Relaxed point defects in AgAlZn2Te4 (I-42m)

Each is one defect in a periodic cell, named by the atoms that it adds and removes. Nearby atoms may have rearranged, and its site needn't be the most stable one. Unless it was free, the lattice is the bulk crystal's, which may come from another functional.

Al in place of one Ag atom (Ag5Al7Te24Zn12, charge +2), loosely relaxed in r2SCAN:
48
Lattice="3.1188 -9.3563 -6.0944 3.1188 9.3563 -6.0944 9.3563 -3.1188 6.0944" pbc="T T T"
Zn 6.319 -3.113 -9.13
Zn 9.371 -0.084 -9.094
Zn 6.144 3.143 -9.114
Te 4.737 -4.686 -7.674
Te 7.727 -1.501 -7.611
Te 4.729 1.5 -7.635
Al 6.236 -6.225 -6.172
Al 3.122 -9.345 -6.09
Ag 9.304 -3.174 -6.057
Al 6.212 0.002 -6.061
Ag 3.121 3.134 -6.087
Al 12.448 -0.002 -6.035
Al 6.252 6.229 -6.024
Te 4.669 -7.794 -4.591
Te 14.044 -4.66 -4.603
Te 7.732 1.515 -4.553
Te 7.669 -4.792 -4.511
Te 4.705 -1.5 -4.508
Te 10.94 -1.52 -4.545
Te 4.741 4.725 -4.523
Zn 9.364 -6.238 -3.062
Zn 9.316 -0.004 -3.073
Zn 3.13 0.066 -3.073
Zn 12.388 3.108 -3.075
Zn 9.355 6.15 -3.069
Zn 6.227 -3.108 -3.035
Zn 12.454 -3.047 -3.026
Zn 6.248 3.099 -3.044
Te 7.886 -7.893 -1.586
Te 4.568 -4.598 -1.576
Te 10.874 -4.619 -1.598
Te 7.851 -1.616 -1.565
Te 10.855 1.591 -1.578
Te 10.936 -10.911 -1.506
Te 1.55 -1.55 -1.491
Te 4.634 1.603 -1.549
Te 7.84 4.623 -1.548
Al 9.368 3.11 -0.07
Ag 6.227 -6.25 -0.047
Ag 12.465 -6.21 0
Al 9.368 -3.118 -0.043
Ag 6.292 0.023 0.024
Te 7.854 -4.624 1.507
Te 10.858 -1.622 1.531
Te 10.841 -7.821 1.557
Te 4.664 -1.61 1.576
Te 7.916 1.653 1.571
Zn 9.449 0.027 3

Al in place of one Ag atom (Ag5Al7Te24Zn12, charge +1, atomic moments summing to 0.5 μB), relaxed in r2SCAN:
48
Lattice="3.1188 -9.3563 -6.0944 3.1188 9.3563 -6.0944 9.3563 -3.1188 6.0944" pbc="T T T"
Zn 6.297 -3.134 -9.122
Zn 9.354 -0.046 -9.131
Zn 6.178 3.115 -9.146
Te 4.739 -4.716 -7.659
Te 7.737 -1.497 -7.634
Te 4.732 1.506 -7.634
Al 6.221 -6.251 -6.135
Ag 9.34 -3.138 -6.067
Al 6.231 0.002 -6.077
Al 12.393 0.082 -6.076
Ag 3.112 3.129 -6.07
Ag 9.354 3.118 -6.066
Al 6.319 6.167 -6.076
Te 4.658 -7.813 -4.602
Te 7.695 -4.769 -4.543
Te 14.008 -4.702 -4.53
Te 4.732 -1.505 -4.528
Te 10.961 -1.491 -4.538
Te 7.738 1.495 -4.523
Te 4.758 4.728 -4.532
Zn 9.353 -6.225 -3.062
Zn 3.143 0.029 -3.072
Zn 6.236 -3.128 -3.042
Zn 12.455 -3.067 -3.018
Zn 9.347 -0.009 -3.04
Zn 6.246 3.105 -3.041
Zn 12.46 3.113 -3.047
Zn 9.356 6.223 -3.043
Te 7.808 -7.818 -1.592
Te 4.64 -4.677 -1.59
Te 10.853 -4.61 -1.574
Te 7.849 -1.624 -1.556
Te 4.626 1.61 -1.553
Te 10.862 1.616 -1.558
Te 7.855 4.629 -1.552
Te 10.783 -10.741 -1.549
Te 1.717 -1.684 -1.54
Ag 12.468 -6.218 -0.006
Al 9.351 -3.119 -0.008
Ag 6.262 0.007 0.017
Al 9.365 3.125 -0.03
Te 10.844 -7.83 1.55
Te 7.865 -4.611 1.573
Te 4.64 -1.624 1.562
Te 10.844 -1.621 1.564
Te 7.88 1.648 1.557
Zn 9.386 0.035 3.025
Al 9.309 -3.155 5.938

Al in place of one Zn atom (Ag6Al7Te24Zn11, charge +1), relaxed in r2SCAN:
48
Lattice="3.1188 -9.3563 -6.0944 3.1188 9.3563 -6.0944 9.3563 -3.1188 6.0944" pbc="T T T"
Zn 6.224 -3.124 -9.141
Zn 9.394 -0.04 -9.099
Te 4.723 -4.734 -7.655
Te 7.733 -1.507 -7.654
Te 4.743 1.505 -7.667
Al 6.247 -6.198 -6.114
Ag 3.136 -3.108 -6.087
Ag 9.358 -3.123 -6.094
Ag 15.576 -3.109 -6.088
Al 6.274 -0.004 -6.08
Al 12.472 -0.046 -6.117
Ag 3.115 3.135 -6.088
Ag 9.354 3.104 -6.091
Al 6.192 6.242 -6.074
Te 4.743 -7.73 -4.52
Te 7.742 -4.739 -4.527
Te 13.976 -4.742 -4.542
Te 4.735 -1.479 -4.538
Te 10.968 -1.498 -4.537
Te 7.738 1.506 -4.523
Te 4.728 4.729 -4.519
Al 3.117 -6.241 -3.055
Zn 6.261 -3.092 -3.083
Zn 12.444 -3.149 -3.092
Zn 3.111 0.016 -3.052
Zn 9.369 -6.248 -3.048
Zn 9.351 -0.007 -3.042
Zn 6.234 3.113 -3.031
Zn 12.452 3.147 -3.008
Zn 9.352 6.218 -3.048
Te 10.863 -10.863 -1.581
Te 4.6 -4.623 -1.572
Te 10.86 -4.622 -1.554
Te 1.617 -1.604 -1.554
Te 7.848 -1.62 -1.554
Te 10.854 1.616 -1.563
Te 7.854 4.615 -1.557
Te 7.871 -7.857 -1.547
Te 4.605 1.619 -1.548
Al 9.355 -3.121 -0.007
Ag 6.238 0.009 0.009
Al 9.352 3.115 -0.005
Te 7.856 -4.625 1.546
Te 4.62 -1.63 1.546
Te 10.857 -1.621 1.544
Te 10.862 -7.867 1.563
Te 7.861 1.619 1.558
Zn 9.364 -0.003 3.032

One Ag vacancy (Ag11Al12Te48Zn24, charge -1), relaxed in r2SCAN:
95
Lattice="-9.3563 -9.3563 -6.0944 9.3563 -9.3563 -6.0944 6.2375 -6.2375 12.1888" pbc="T T T"
Te 1.515 -17.191 -10.771
Zn 0.049 -15.646 -9.209
Te 1.497 -20.205 -7.673
Te -1.501 -17.209 -7.671
Te 1.499 -13.983 -7.68
Ag 3.11 -21.819 -6.107
Al 0 -18.706 -6.12
Ag 3.129 -15.584 -6.105
Al 0.002 -12.488 -6.116
Al 6.274 -12.431 -6.058
Ag 3.125 -9.356 -6.094
Te 7.84 -10.866 -4.675
Te 4.738 -20.225 -4.525
Te 1.496 -17.208 -4.549
Te -1.499 -13.975 -4.544
Te 4.754 -13.968 -4.542
Te -4.752 -10.978 -4.547
Te 1.496 -10.992 -4.547
Te -1.496 -7.733 -4.538
Te 4.753 -7.733 -4.545
Zn 3.109 -18.721 -3.061
Zn -0.011 -15.608 -3.055
Zn -3.139 -12.477 -3.069
Zn 3.122 -12.493 -3.053
Zn 9.297 -12.414 -3.111
Zn -0.007 -9.375 -3.055
Zn 6.291 -9.402 -3.113
Zn -6.291 -9.304 -3.122
Zn 3.126 -6.249 -3.062
Zn 6.237 -15.597 -3.042
Zn -3.105 -6.221 -3.034
Te 4.603 -17.093 -1.555
Te 1.606 -14.1 -1.557
Te 7.865 -14.08 -1.573
Te -1.636 -10.861 -1.562
Te 4.626 -10.852 -1.586
Te -4.629 -7.863 -1.582
Te 1.612 -7.862 -1.565
Te -1.62 -4.593 -1.557
Te 4.596 -4.612 -1.557
Al 3.152 -21.858 -0.037
Ag 0 -18.706 0.002
Ag 6.245 -18.714 0
Al 3.101 -15.598 0.011
Al 9.367 -15.572 -0.002
Ag -0.017 -12.476 0.014
Ag 6.229 -12.472 -0.009
Al -3.143 -9.36 -0.005
Al 3.128 -9.359 -0.02
Ag -0.005 -6.226 0.002
Ag 6.237 -6.238 -0.017
Al 3.078 -3.082 -0.039
Te 1.63 -10.851 1.55
Te 7.861 -10.85 1.545
Te -1.632 -7.863 1.55
Te 4.615 -7.858 1.55
Te 4.616 -20.34 1.553
Te 1.602 -17.088 1.58
Te 7.872 -17.084 1.553
Te -1.628 -14.096 1.574
Te 4.612 -14.095 1.557
Te 10.874 -14.092 1.571
Te 1.617 -4.599 1.556
Zn 3.111 -18.735 3.036
Zn 6.245 -15.595 3.044
Zn 9.365 -12.47 3.038
Zn -0.014 -9.374 3.043
Zn 6.229 -9.368 3.036
Zn 3.105 -6.228 3.028
Zn 9.382 -18.701 3.061
Zn -0.067 -15.653 3.111
Zn 12.542 -15.539 3.106
Zn -3.18 -12.534 3.11
Zn 3.102 -12.491 3.059
Te 4.734 -17.217 4.529
Te 10.995 -17.204 4.538
Te 1.476 -13.973 4.537
Te 7.736 -13.96 4.538
Te -1.501 -10.99 4.531
Te 4.727 -10.974 4.541
Te 10.979 -10.978 4.538
Te 1.49 -7.733 4.525
Te 7.723 -7.74 4.535
Te 4.736 -4.743 4.532
Te 14.074 -14.074 4.679
Ag 3.11 -15.586 6.091
Al -0.037 -12.504 6.132
Al 6.241 -12.457 6.105
Ag 3.11 -9.337 6.112
Al 6.233 -6.233 6.108
Te 1.49 -10.985 7.654
Te 7.736 -10.961 7.67
Te 4.744 -7.732 7.666
Zn 6.299 -9.299 9.203
Te 7.745 -7.75 10.773

Zn in place of one Al atom (Ag12Al11Te48Zn25, charge -1), relaxed in r2SCAN:
96
Lattice="-9.3563 -9.3563 -6.0944 9.3563 -9.3563 -6.0944 6.2375 -6.2375 12.1888" pbc="T T T"
Ag -0.004 -18.706 -12.184
Te 1.616 -17.089 -10.621
Zn -0.052 -15.618 -9.121
Te 1.489 -13.987 -7.65
Zn 0.002 -18.712 -6.096
Ag 3.116 -15.596 -6.067
Al -0.004 -12.493 -6.087
Al 6.242 -12.461 -6.084
Ag 3.107 -9.367 -6.092
Te -4.728 -10.988 -4.554
Te 4.729 -7.733 -4.556
Te 4.725 -20.211 -4.535
Te 1.504 -17.214 -4.538
Te -1.487 -13.995 -4.524
Te 4.751 -13.969 -4.531
Te 1.498 -10.995 -4.529
Te 7.737 -10.972 -4.53
Te -1.497 -7.746 -4.527
Zn 3.103 -18.665 -3.065
Zn 0.063 -15.625 -3.052
Zn -3.123 -12.501 -3.059
Zn 3.113 -6.253 -3.059
Zn 6.259 -15.58 -3.031
Zn 3.143 -12.47 -3.029
Zn 9.397 -12.451 -3.035
Zn -6.261 -9.405 -3.043
Zn -0.002 -9.38 -3.042
Zn 6.264 -9.307 -3.038
Zn -3.135 -6.26 -3.043
Te 1.619 -20.325 -1.573
Te 7.863 -14.073 -1.555
Te -1.637 -10.863 -1.556
Te 10.856 -10.856 -1.564
Te 4.634 -10.84 -1.559
Te -4.635 -7.867 -1.562
Te 1.616 -7.87 -1.559
Te 7.851 -7.853 -1.554
Te -1.638 -4.622 -1.561
Te 4.606 -4.628 -1.565
Te 4.632 -17.08 -1.549
Te 1.63 -14.08 -1.54
Al 3.103 -21.814 -0.01
Ag 6.248 -18.706 -0.002
Al 3.121 -15.593 0.002
Al 9.353 -15.574 0.004
Ag -0.004 -12.468 0.007
Ag 6.236 -12.462 0.027
Ag 12.455 -12.47 -0.022
Al -3.137 -9.358 0
Al 3.134 -9.352 0.003
Ag -0.011 -6.242 -0.005
Ag 6.245 -6.243 -0.013
Al 3.118 -3.128 -0.003
Te 4.616 -20.323 1.541
Te 1.62 -4.632 1.545
Te 1.619 -17.1 1.555
Te 7.867 -17.092 1.56
Te -1.627 -14.103 1.556
Te 4.615 -14.106 1.564
Te 10.839 -14.077 1.569
Te 1.628 -10.854 1.559
Te 7.853 -10.852 1.557
Te -1.628 -7.863 1.557
Te 4.628 -7.866 1.568
Zn 3.112 -18.732 3.041
Zn -0.01 -15.613 3.038
Zn 6.231 -15.613 3.046
Zn 12.453 -15.593 3.034
Zn -3.138 -12.482 3.035
Zn 3.114 -12.493 3.05
Zn 9.296 -12.443 3.045
Zn -0.006 -9.369 3.039
Zn 6.256 -9.412 3.039
Zn 3.117 -6.255 3.039
Zn 9.342 -18.733 3.057
Te 4.736 -17.232 4.536
Te 10.968 -17.222 4.534
Te 1.484 -13.983 4.534
Te 7.718 -13.99 4.547
Te 13.96 -13.977 4.536
Te -1.504 -10.986 4.528
Te 1.48 -7.734 4.537
Te 7.736 -7.739 4.525
Te 4.732 -4.75 4.538
Te 4.715 -10.986 4.553
Ag 3.124 -15.591 6.088
Al -0.016 -12.485 6.098
Al 6.225 -12.482 6.095
Ag 3.1 -9.351 6.101
Ag 9.353 -9.357 6.083
Al 6.243 -6.251 6.081
Te 7.73 -10.981 7.646
Te 1.488 -10.986 7.654
Te 4.735 -7.734 7.654
Zn 6.226 -9.372 9.137
Te 7.846 -7.866 10.63
